Relaxed surfaces of LiMg9Zr10N20 (I-4)

Miller indices refer to the conventional cell with roughly a = 9.9 Å, c = 9.3 Å. A slab's termination, or an adsorbate's site, needn't be the most stable one. Unless it was free, the lattice is the bulk crystal's, which may come from another functional.

A (120) slab (4 Li, 36 Mg, 80 N and 40 Zr atoms), relaxed in r2SCAN:
160
Lattice="9.2608 0 0 0 22.2298 0 0 0 21.7859" pbc="T T F"
N 9.154 4.439 7.452
N 9.154 8.886 7.517
N 7.09 11.116 7.538
N 9.154 13.351 7.524
N 7.051 15.578 7.54
N 9.163 17.789 7.536
N 7.043 20.008 7.532
N 9.16 22.224 7.528
Mg 2.363 0.005 7.602
N 4.725 0.011 7.614
Zr 6.897 -0.001 7.63
N 2.221 2.227 7.629
Mg 4.591 2.226 7.608
N 7.049 2.217 7.562
Mg 2.32 4.443 7.601
N 4.733 4.44 7.61
Zr 6.926 4.446 7.646
Mg 4.594 6.637 7.604
Zr 0.034 6.657 7.646
N 2.22 6.653 7.626
N 7.055 6.657 7.561
N 4.735 8.797 7.63
Mg 2.387 8.895 7.586
Zr 6.878 8.903 7.617
Zr 0.033 11.111 7.615
N 2.164 11.117 7.624
Li 4.59 11.111 7.618
Mg 2.406 13.328 7.584
Zr 6.869 13.326 7.614
N 4.731 13.429 7.63
Zr 0.039 15.552 7.628
N 2.225 15.572 7.623
Mg 4.592 15.59 7.612
Mg 2.365 17.789 7.602
N 4.725 17.784 7.618
Zr 6.897 17.787 7.63
Zr 0.052 20.011 7.63
N 2.225 20.008 7.61
Mg 4.573 20.009 7.587
Zr 0.038 2.245 7.651
N 0.105 2.174 9.725
N 6.817 4.444 9.725
N 0.105 6.717 9.722
Zr 4.602 8.907 9.741
N 6.846 8.907 9.71
N 0.088 11.112 9.713
Zr 2.342 11.114 9.737
N 6.844 13.331 9.701
N 0.093 15.565 9.708
N 6.849 17.79 9.72
N 0.099 20.009 9.71
N 6.849 22.218 9.719
N 4.532 2.22 9.831
Mg 6.944 2.226 9.772
Zr 2.331 2.25 9.77
Li 0.01 4.444 9.776
N 2.455 4.445 9.835
Zr 4.614 4.447 9.768
Zr 2.331 6.646 9.764
N 4.531 6.664 9.845
Mg 6.941 6.666 9.767
Mg 0.017 8.905 9.762
N 2.415 8.9 9.825
Mg 6.921 11.119 9.764
Mg 0 13.334 9.755
N 2.413 13.336 9.821
Zr 4.613 13.312 9.753
Zr 2.345 15.554 9.77
N 4.526 15.568 9.842
Mg 6.928 15.557 9.774
Mg 0.016 17.783 9.772
N 2.416 17.786 9.841
Zr 4.608 17.807 9.806
Zr 2.358 20.011 9.789
N 4.522 20.006 9.777
Mg 6.911 20.007 9.775
Mg 0.022 22.222 9.769
N 2.421 22.223 9.838
Zr 4.603 22.217 9.797
N 4.524 11.116 9.869
N 7.051 2.229 11.948
N 7.046 6.667 11.945
N 9.157 8.885 11.944
N 9.154 13.336 11.917
N 9.162 17.788 11.941
N 9.163 0.003 11.955
Mg 4.652 2.231 12.017
Zr 9.234 2.235 11.989
Mg 2.281 4.446 12.011
Zr 6.989 4.442 11.997
N 9.153 4.446 12.009
Zr 9.238 6.646 11.98
Mg 4.646 6.67 12.014
Mg 2.297 8.896 12.012
Zr 6.975 8.899 12.016
Mg 4.631 11.118 12.031
N 7.043 11.116 11.965
Zr 9.244 11.141 12.033
Mg 2.291 13.334 12.022
Zr 6.973 13.339 12.049
Mg 4.648 15.548 12.024
Zr 9.232 15.546 12.045
N 7.046 15.553 11.961
Mg 2.311 17.787 12.019
Zr 6.961 17.807 12.022
Li 4.64 20.008 12.01
N 7.085 20.008 11.951
Zr 9.244 20.006 12.018
Mg 2.314 22.227 12.014
Zr 6.961 22.203 12.016
N 4.736 0.049 12.061
N 2.219 2.235 12.067
N 4.73 4.444 12.076
N 2.218 6.663 12.066
N 4.724 8.888 12.077
N 2.213 11.122 12.085
N 4.718 13.341 12.073
N 2.215 15.546 12.076
N 4.735 17.736 12.064
N 2.187 20.009 12.061
Zr 4.664 17.796 14.14
Zr 2.295 20.006 14.14
Zr 4.669 22.208 14.135
N 2.419 0.006 14.224
N 0.094 2.212 14.171
Zr 2.267 2.224 14.156
Mg 6.993 2.218 14.184
Zr 4.682 4.441 14.156
N 6.855 4.445 14.176
Mg 9.203 4.444 14.199
N 0.094 6.669 14.168
Zr 2.266 6.666 14.156
N 4.533 6.663 14.25
Mg 6.995 6.664 14.184
N 2.421 8.875 14.246
Zr 4.669 8.9 14.158
N 6.855 8.881 14.163
Mg 9.222 8.863 14.174
N 0.101 11.023 14.156
Zr 2.239 11.127 14.172
Mg 7.037 11.124 14.202
N 2.459 13.337 14.248
Zr 4.664 13.342 14.171
N 6.795 13.336 14.162
Li 9.221 13.341 14.168
Zr 2.248 15.55 14.169
Mg 7.018 15.557 14.2
N 0.104 15.656 14.156
N 2.425 17.796 14.225
N 6.85 17.8 14.16
Mg 9.224 17.815 14.182
N 0.102 20.013 14.176
Mg 6.951 20.01 14.185
N 6.851 22.226 14.157
Mg 9.221 22.227 14.178
N 4.53 2.229 14.258
N 2.412 4.445 14.254
N 4.523 11.102 14.261
N 4.523 15.566 14.269
N 4.524 20.014 14.334

A (120) slab with F added as an adsorbate (1 F, 4 Li, 36 Mg, 80 N and 40 Zr atoms), relaxed in r2SCAN with the first 80 atoms held:
161
Lattice="9.2608 0 0 0 22.2298 0 0 0 21.7859" pbc="T T F"
N 9.154 4.439 6.202
N 7.049 2.217 6.312
N 7.055 6.657 6.311
Mg 2.387 8.895 6.336
N 9.154 8.886 6.267
N 7.09 11.116 6.288
Mg 2.406 13.328 6.334
N 9.154 13.351 6.274
N 7.051 15.578 6.29
N 9.163 17.789 6.286
Mg 4.573 20.009 6.337
N 7.043 20.008 6.282
N 9.16 22.224 6.278
Mg 2.363 0.005 6.352
N 4.725 0.011 6.364
Zr 6.897 -0.001 6.38
Zr 0.038 2.245 6.401
N 2.221 2.227 6.379
Mg 4.591 2.226 6.358
Mg 2.32 4.443 6.351
N 4.733 4.44 6.36
Zr 6.926 4.446 6.396
Mg 4.594 6.637 6.354
Zr 0.034 6.657 6.396
N 2.22 6.653 6.376
N 4.735 8.797 6.38
Zr 6.878 8.903 6.367
Zr 0.033 11.111 6.365
N 2.164 11.117 6.374
Li 4.59 11.111 6.368
Zr 6.869 13.326 6.364
N 4.731 13.429 6.38
Zr 0.039 15.552 6.378
N 2.225 15.572 6.373
Mg 4.592 15.59 6.362
Mg 2.365 17.789 6.352
N 4.725 17.784 6.368
Zr 6.897 17.787 6.38
Zr 0.052 20.011 6.38
N 2.225 20.008 6.36
N 0.105 2.174 8.475
Mg 6.944 2.226 8.522
Zr 2.331 2.25 8.52
Li 0.01 4.444 8.526
Zr 4.614 4.447 8.518
N 6.817 4.444 8.475
Zr 2.331 6.646 8.514
N 0.105 6.717 8.472
Mg 6.941 6.666 8.517
Mg 0.017 8.905 8.512
Zr 4.602 8.907 8.491
N 6.846 8.907 8.46
N 0.088 11.112 8.463
Zr 2.342 11.114 8.487
Mg 6.921 11.119 8.514
Mg 0 13.334 8.505
Zr 4.613 13.312 8.503
N 6.844 13.331 8.451
N 0.093 15.565 8.458
Zr 2.345 15.554 8.52
Mg 6.928 15.557 8.524
Mg 0.016 17.783 8.522
N 6.849 17.79 8.47
N 0.099 20.009 8.46
Zr 2.358 20.011 8.539
N 4.522 20.006 8.527
Mg 6.911 20.007 8.525
Mg 0.022 22.222 8.519
Zr 4.603 22.217 8.547
N 6.849 22.218 8.469
N 4.532 2.22 8.581
N 2.455 4.445 8.585
N 4.531 6.664 8.595
N 2.415 8.9 8.575
N 4.524 11.116 8.619
N 2.413 13.336 8.571
N 4.526 15.568 8.592
N 2.416 17.786 8.591
Zr 4.608 17.807 8.556
N 2.421 22.223 8.588
N 9.169 -0.001 10.714
N 7.068 2.226 10.694
Zr 6.994 4.408 10.744
Zr 9.238 6.633 10.731
N 7.045 6.667 10.694
N 9.157 8.887 10.695
N 7.043 11.117 10.714
N 9.154 13.336 10.667
N 7.046 15.552 10.711
N 9.162 17.786 10.691
N 7.085 20.008 10.699
Mg 2.31 0.036 10.781
Zr 6.967 0.008 10.761
N 4.739 0.052 10.806
Zr 0.062 2.235 10.776
N 2.214 2.233 10.768
Mg 4.549 2.232 10.78
Mg 2.285 4.41 10.781
N 4.732 4.442 10.821
N 9.159 4.449 10.771
N 2.215 6.665 10.812
Mg 4.65 6.662 10.763
Mg 2.294 8.891 10.763
N 4.724 8.888 10.825
Zr 6.976 8.89 10.764
N 2.213 11.122 10.834
Mg 4.632 11.116 10.78
Zr 9.243 11.136 10.783
Mg 2.289 13.334 10.773
N 4.719 13.341 10.822
Zr 6.973 13.339 10.797
N 2.215 15.546 10.826
Mg 4.649 15.549 10.774
Zr 9.231 15.549 10.795
N 4.736 17.735 10.812
Mg 2.306 17.791 10.77
Zr 6.963 17.815 10.771
N 2.183 20.006 10.807
Li 4.643 20.018 10.762
Zr 9.243 20.018 10.768
N 6.848 -0.002 12.904
N 0.063 2.212 12.928
Mg 7.019 2.218 12.937
Zr 4.677 4.424 12.903
N 6.852 4.442 12.921
Zr 2.269 6.646 12.904
N 0.093 6.67 12.917
Mg 6.986 6.658 12.928
Zr 4.667 8.894 12.907
N 6.853 8.881 12.912
Mg 9.223 8.858 12.925
N 0.102 11.023 12.906
Zr 2.24 11.122 12.923
Zr 4.663 13.342 12.921
N 6.795 13.336 12.912
Li 9.22 13.34 12.919
Zr 2.248 15.555 12.92
N 0.105 15.657 12.906
Zr 4.662 17.802 12.887
N 6.847 17.8 12.909
Mg 9.225 17.821 12.933
N 0.102 20.011 12.923
Zr 2.297 20.026 12.888
Mg 6.94 20.017 12.927
Zr 4.665 22.225 12.881
Mg 9.208 22.224 12.948
N 4.515 2.229 12.982
Mg 9.191 4.445 12.969
N 2.42 4.462 12.988
N 4.535 6.665 12.988
N 2.424 8.879 12.994
N 4.523 11.103 13.007
Mg 7.034 11.122 12.952
N 2.462 13.337 12.997
N 4.523 15.565 13.014
Mg 7.016 15.56 12.95
N 2.428 17.792 12.974
N 2.425 22.219 12.961
N 4.526 20.013 13.066
Zr 2.246 2.221 13.235
F 2.23 2.213 15.195

A (001) slab (2 Li, 18 Mg, 40 N and 20 Zr atoms), relaxed in r2SCAN with the first 40 atoms held:
80
Lattice="9.9415 0 0 0 9.9415 0 0 0 22.1862" pbc="T T F"
N 2.973 0.989 9.819
N 8.959 2.975 9.823
N 4.971 4.971 9.786
N 0.983 6.966 9.823
N 6.969 8.952 9.819
Mg 4.971 0 9.921
Zr 7.974 0.983 9.908
Mg 0.995 1.985 9.907
Zr 3.988 3.003 9.934
Mg 6.956 3.976 9.935
Zr 0 4.971 9.921
Mg 2.985 5.966 9.935
Zr 5.953 6.938 9.934
Mg 8.946 7.956 9.907
Zr 1.968 8.959 9.908
N 5.96 1.998 10.023
N 1.996 3.988 10.019
N 7.946 5.953 10.019
N 3.982 7.943 10.023
N 0 0 10.056
N 7.948 0.99 12.138
N 3.948 2.932 12.13
N 0 4.971 12.137
N 5.994 7.01 12.13
N 1.994 8.951 12.138
Zr 0 0 12.236
Mg 2.978 0.981 12.23
Zr 5.96 2.018 12.232
Mg 8.96 2.978 12.242
Zr 2.018 3.982 12.241
Li 4.971 4.971 12.236
Zr 7.923 5.96 12.241
Mg 0.981 6.963 12.242
Zr 3.982 7.923 12.232
Mg 6.963 8.96 12.23
N 4.971 0 12.336
N 0.99 1.994 12.334
N 7.01 3.948 12.342
N 2.932 5.994 12.342
N 8.951 7.948 12.334
N 4.971 0 7.597
N 1.03 2.064 7.604
N 6.959 3.978 7.581
N 2.982 5.963 7.581
N 8.911 7.878 7.604
Li 0 0 7.735
Zr 2.949 0.994 7.682
Mg 5.954 1.991 7.725
Zr 8.982 2.939 7.675
N 3.982 2.982 7.74
Mg 2.001 4.01 7.722
N 0 4.971 7.748
Zr 4.971 4.971 7.662
Mg 7.94 5.932 7.722
Zr 0.959 7.003 7.675
N 5.959 6.96 7.74
Mg 3.988 7.95 7.725
Zr 6.993 8.948 7.682
N 7.913 1.017 7.755
N 2.028 8.924 7.755
N 0 0 14.418
Mg 7.95 0.999 14.439
N 5.96 1.995 14.407
Mg 3.981 2.989 14.435
N 1.997 3.975 14.407
Mg 0 4.971 14.435
N 7.945 5.967 14.407
Mg 5.961 6.953 14.435
N 3.982 7.946 14.407
Mg 1.991 8.942 14.439
Zr 4.971 0 14.463
Zr 0.985 1.994 14.479
Zr 6.93 3.988 14.471
Zr 3.011 5.953 14.471
Zr 8.956 7.948 14.479
N 2.982 0.987 14.577
N 8.962 2.978 14.592
N 0.98 6.964 14.592
N 6.959 8.955 14.577
N 4.971 4.971 14.676

A (001) slab (2 Li, 18 Mg, 40 N and 20 Zr atoms), relaxed in r2SCAN with the first 40 atoms held:
80
Lattice="9.9415 0 0 0 9.9415 0 0 0 22.1862" pbc="T T F"
N 4.971 0 6.347
N 6.959 3.978 6.331
N 2.982 5.963 6.331
Zr 2.949 0.994 6.432
N 1.03 2.064 6.354
Zr 8.982 2.939 6.425
Zr 4.971 4.971 6.412
Zr 0.959 7.003 6.425
N 8.911 7.878 6.354
Zr 6.993 8.948 6.432
Li 0 0 6.485
N 7.913 1.017 6.505
Mg 5.954 1.991 6.475
N 3.982 2.982 6.49
Mg 2.001 4.01 6.472
N 0 4.971 6.498
Mg 7.94 5.932 6.472
N 5.959 6.96 6.49
Mg 3.988 7.95 6.475
N 2.028 8.924 6.505
N 4.971 4.971 8.536
N 2.973 0.989 8.569
N 8.959 2.975 8.573
N 0.983 6.966 8.573
N 6.969 8.952 8.569
Mg 4.971 0 8.671
Zr 7.974 0.983 8.658
Mg 0.995 1.985 8.657
Zr 3.988 3.003 8.684
Mg 6.956 3.976 8.685
Zr 0 4.971 8.671
Mg 2.985 5.966 8.685
Zr 5.953 6.938 8.684
Mg 8.946 7.956 8.657
Zr 1.968 8.959 8.658
N 0 0 8.806
N 5.96 1.998 8.773
N 1.996 3.988 8.769
N 7.946 5.953 8.769
N 3.982 7.943 8.773
N 7.951 0.993 10.888
N 3.946 2.93 10.871
N 0 4.971 10.88
N 5.995 7.012 10.871
N 1.991 8.948 10.888
Zr 0 0 10.986
Zr 5.957 2.021 10.977
Zr 2.025 3.987 10.984
Zr 7.917 5.955 10.984
Zr 3.985 7.92 10.977
N 4.971 0 11.145
Mg 2.979 0.981 11.056
Mg 8.956 2.983 11.07
Li 4.971 4.971 11.087
Mg 0.985 6.959 11.07
Mg 6.963 8.96 11.056
N 0.987 1.99 11.158
N 6.99 3.961 11.162
N 2.952 5.981 11.162
N 8.954 7.952 11.158
N 0 0 13.195
Zr 4.971 0 13.246
Mg 7.95 1.001 13.214
N 5.958 1.995 13.177
Mg 3.98 2.987 13.211
N 1.999 3.975 13.177
Mg 0 4.971 13.209
N 7.942 5.967 13.177
Mg 5.961 6.954 13.211
N 3.983 7.946 13.177
Mg 1.991 8.94 13.214
Zr 0.986 1.993 13.264
Zr 6.927 3.991 13.259
Zr 3.015 5.95 13.259
Zr 8.955 7.948 13.264
N 2.983 0.986 13.352
N 8.96 2.981 13.366
N 0.982 6.961 13.366
N 6.958 8.956 13.352
N 4.971 4.971 13.452

A (001) slab (2 Li, 18 Mg, 40 N and 20 Zr atoms), relaxed in r2SCAN with the first 40 atoms held:
80
Lattice="9.9415 0 0 0 9.9415 0 0 0 22.1862" pbc="T T F"
N 8.962 2.978 6.344
N 4.971 4.971 6.26
N 0.98 6.964 6.344
N 2.982 0.987 6.359
N 6.959 8.955 6.359
N 0 0 6.518
Zr 4.971 0 6.473
Mg 7.95 0.999 6.497
Zr 0.985 1.994 6.457
N 5.96 1.995 6.529
Mg 3.981 2.989 6.501
N 1.997 3.975 6.529
Zr 6.93 3.988 6.465
Mg 0 4.971 6.501
Zr 3.011 5.953 6.465
N 7.945 5.967 6.529
Mg 5.961 6.953 6.501
N 3.982 7.946 6.529
Zr 8.956 7.948 6.457
Mg 1.991 8.942 6.497
N 4.971 0 8.6
N 0.99 1.994 8.602
N 7.01 3.948 8.594
N 2.932 5.994 8.594
N 8.951 7.948 8.602
Zr 0 0 8.7
Mg 2.978 0.981 8.706
Zr 5.96 2.018 8.705
Mg 8.96 2.978 8.694
Zr 2.018 3.982 8.695
Li 4.971 4.971 8.7
Zr 7.923 5.96 8.695
Mg 0.981 6.963 8.694
Zr 3.982 7.923 8.705
Mg 6.963 8.96 8.706
N 7.948 0.99 8.798
N 3.948 2.932 8.806
N 0 4.971 8.8
N 5.994 7.01 8.806
N 1.994 8.951 8.798
N 0 0 10.869
N 5.961 1.999 10.912
N 1.998 3.994 10.912
N 7.943 5.947 10.912
N 3.981 7.943 10.912
Zr 7.976 0.981 11.019
Zr 3.99 3.005 10.999
Zr 0 4.971 11.004
Zr 5.952 6.937 10.999
Zr 1.966 8.96 11.019
Mg 4.971 0 11.093
Mg 0.998 1.988 11.093
Mg 6.955 3.973 11.084
Mg 2.987 5.969 11.084
Mg 8.943 7.954 11.093
N 2.969 0.996 11.183
N 8.961 2.971 11.18
N 4.971 4.971 11.241
N 0.98 6.97 11.18
N 6.972 8.946 11.183
Li 0 0 13.23
N 7.912 1.016 13.197
Mg 5.953 1.989 13.24
N 3.982 2.98 13.222
Mg 1.999 4.009 13.241
N 0 4.971 13.205
Mg 7.942 5.933 13.241
N 5.96 6.961 13.222
Mg 3.989 7.952 13.24
N 2.03 8.926 13.197
Zr 2.945 0.994 13.29
Zr 8.981 2.939 13.294
Zr 4.971 4.971 13.322
Zr 0.96 7.003 13.294
Zr 6.996 8.947 13.29
N 4.971 0 13.368
N 1.031 2.066 13.363
N 6.962 3.978 13.387
N 2.98 5.964 13.387
N 8.911 7.876 13.363

A (001) slab with F added as an adsorbate (1 F, 2 Li, 18 Mg, 40 N and 20 Zr atoms), relaxed in r2SCAN with the first 40 atoms held:
81
Lattice="9.9415 0 0 0 9.9415 0 0 0 22.1862" pbc="T T F"
N 8.962 2.978 6.344
N 4.971 4.971 6.26
N 0.98 6.964 6.344
N 2.982 0.987 6.359
N 6.959 8.955 6.359
N 0 0 6.518
Zr 4.971 0 6.473
Mg 7.95 0.999 6.497
Zr 0.985 1.994 6.457
N 5.96 1.995 6.529
Mg 3.981 2.989 6.501
N 1.997 3.975 6.529
Zr 6.93 3.988 6.465
Mg 0 4.971 6.501
Zr 3.011 5.953 6.465
N 7.945 5.967 6.529
Mg 5.961 6.953 6.501
N 3.982 7.946 6.529
Zr 8.956 7.948 6.457
Mg 1.991 8.942 6.497
N 4.971 0 8.6
N 0.99 1.994 8.602
N 7.01 3.948 8.594
N 2.932 5.994 8.594
N 8.951 7.948 8.602
Zr 0 0 8.7
Mg 2.978 0.981 8.706
Zr 5.96 2.018 8.705
Mg 8.96 2.978 8.694
Zr 2.018 3.982 8.695
Li 4.971 4.971 8.7
Zr 7.923 5.96 8.695
Mg 0.981 6.963 8.694
Zr 3.982 7.923 8.705
Mg 6.963 8.96 8.706
N 7.948 0.99 8.798
N 3.948 2.932 8.806
N 0 4.971 8.8
N 5.994 7.01 8.806
N 1.994 8.951 8.798
N 0.005 0.002 10.868
N 5.959 2.001 10.911
N 2 3.991 10.91
N 7.94 5.946 10.909
N 3.981 7.943 10.906
Zr 8.012 1.05 11.037
Zr 3.989 3.006 10.995
Zr 9.906 4.901 11.022
Zr 5.957 6.942 10.995
Zr 1.963 8.955 11.014
Mg 4.983 0.002 11.087
Mg 0.982 1.996 11.108
N 8.959 2.974 11.104
Mg 6.971 3.963 11.104
Mg 2.976 5.968 11.081
Mg 8.943 7.953 11.082
N 2.975 0.993 11.177
N 4.963 4.973 11.235
N 0.984 6.978 11.177
N 6.97 8.94 11.18
N 7.91 1.016 13.208
Mg 5.95 1.992 13.246
N 3.976 2.981 13.224
Mg 2.003 4.011 13.245
N 0.005 4.97 13.213
Mg 7.942 5.927 13.248
N 5.96 6.962 13.227
Mg 3.993 7.951 13.238
N 2.035 8.924 13.204
Li 0.007 9.928 13.237
Zr 2.934 0.996 13.285
N 1.053 2.053 13.324
N 6.928 3.99 13.34
Zr 4.988 4.966 13.318
Zr 0.954 6.988 13.281
N 8.912 7.875 13.339
Zr 7.002 8.963 13.277
N 4.976 9.94 13.348
N 2.98 5.968 13.365
Zr 8.999 2.92 13.588
F 8.954 2.966 15.535

A (001) slab with F added as an adsorbate (1 F, 2 Li, 18 Mg, 40 N and 20 Zr atoms), relaxed in r2SCAN with the first 40 atoms held:
81
Lattice="9.9415 0 0 0 9.9415 0 0 0 22.1862" pbc="T T F"
N 4.971 0 6.347
N 6.959 3.978 6.331
N 2.982 5.963 6.331
Zr 2.949 0.994 6.432
N 1.03 2.064 6.354
Zr 8.982 2.939 6.425
Zr 4.971 4.971 6.412
Zr 0.959 7.003 6.425
N 8.911 7.878 6.354
Zr 6.993 8.948 6.432
Li 0 0 6.485
N 7.913 1.017 6.505
Mg 5.954 1.991 6.475
N 3.982 2.982 6.49
Mg 2.001 4.01 6.472
N 0 4.971 6.498
Mg 7.94 5.932 6.472
N 5.959 6.96 6.49
Mg 3.988 7.95 6.475
N 2.028 8.924 6.505
N 4.971 4.971 8.536
N 2.973 0.989 8.569
N 8.959 2.975 8.573
N 0.983 6.966 8.573
N 6.969 8.952 8.569
Mg 4.971 0 8.671
Zr 7.974 0.983 8.658
Mg 0.995 1.985 8.657
Zr 3.988 3.003 8.684
Mg 6.956 3.976 8.685
Zr 0 4.971 8.671
Mg 2.985 5.966 8.685
Zr 5.953 6.938 8.684
Mg 8.946 7.956 8.657
Zr 1.968 8.959 8.658
N 0 0 8.806
N 5.96 1.998 8.773
N 1.996 3.988 8.769
N 7.946 5.953 8.769
N 3.982 7.943 8.773
N 7.95 0.997 10.887
N 3.95 2.929 10.87
N 9.937 4.971 10.878
N 5.995 7.012 10.864
N 1.994 8.949 10.886
Zr 0.038 0.074 11.005
Zr 5.957 2.019 10.973
Zr 1.985 3.913 11
Zr 7.922 5.963 10.981
Zr 3.98 7.914 10.973
N 4.977 -0.001 11.139
Mg 2.962 0.99 11.073
N 0.991 1.991 11.08
Mg 8.975 2.974 11.09
Li 4.956 4.965 11.088
Mg 0.984 6.961 11.06
Mg 6.974 8.962 11.051
N 6.988 3.961 11.158
N 2.953 5.987 11.158
N 8.95 7.945 11.154
N -0.001 0.001 13.201
Zr 4.955 0.004 13.243
Mg 7.946 1.002 13.213
N 5.959 1.995 13.176
Mg 3.982 2.984 13.21
N 1.996 3.974 13.183
Mg 9.938 4.975 13.209
Zr 3.005 5.935 13.242
N 7.939 5.969 13.179
Mg 5.96 6.954 13.203
N 3.987 7.942 13.178
Mg 1.994 8.937 13.215
N 3.009 0.969 13.303
N 8.938 2.991 13.321
Zr 6.942 3.987 13.254
N 0.979 6.963 13.338
Zr 8.963 7.963 13.251
N 6.96 8.956 13.329
N 4.969 4.969 13.425
Zr 0.979 1.997 13.564
F 1.026 1.991 15.513
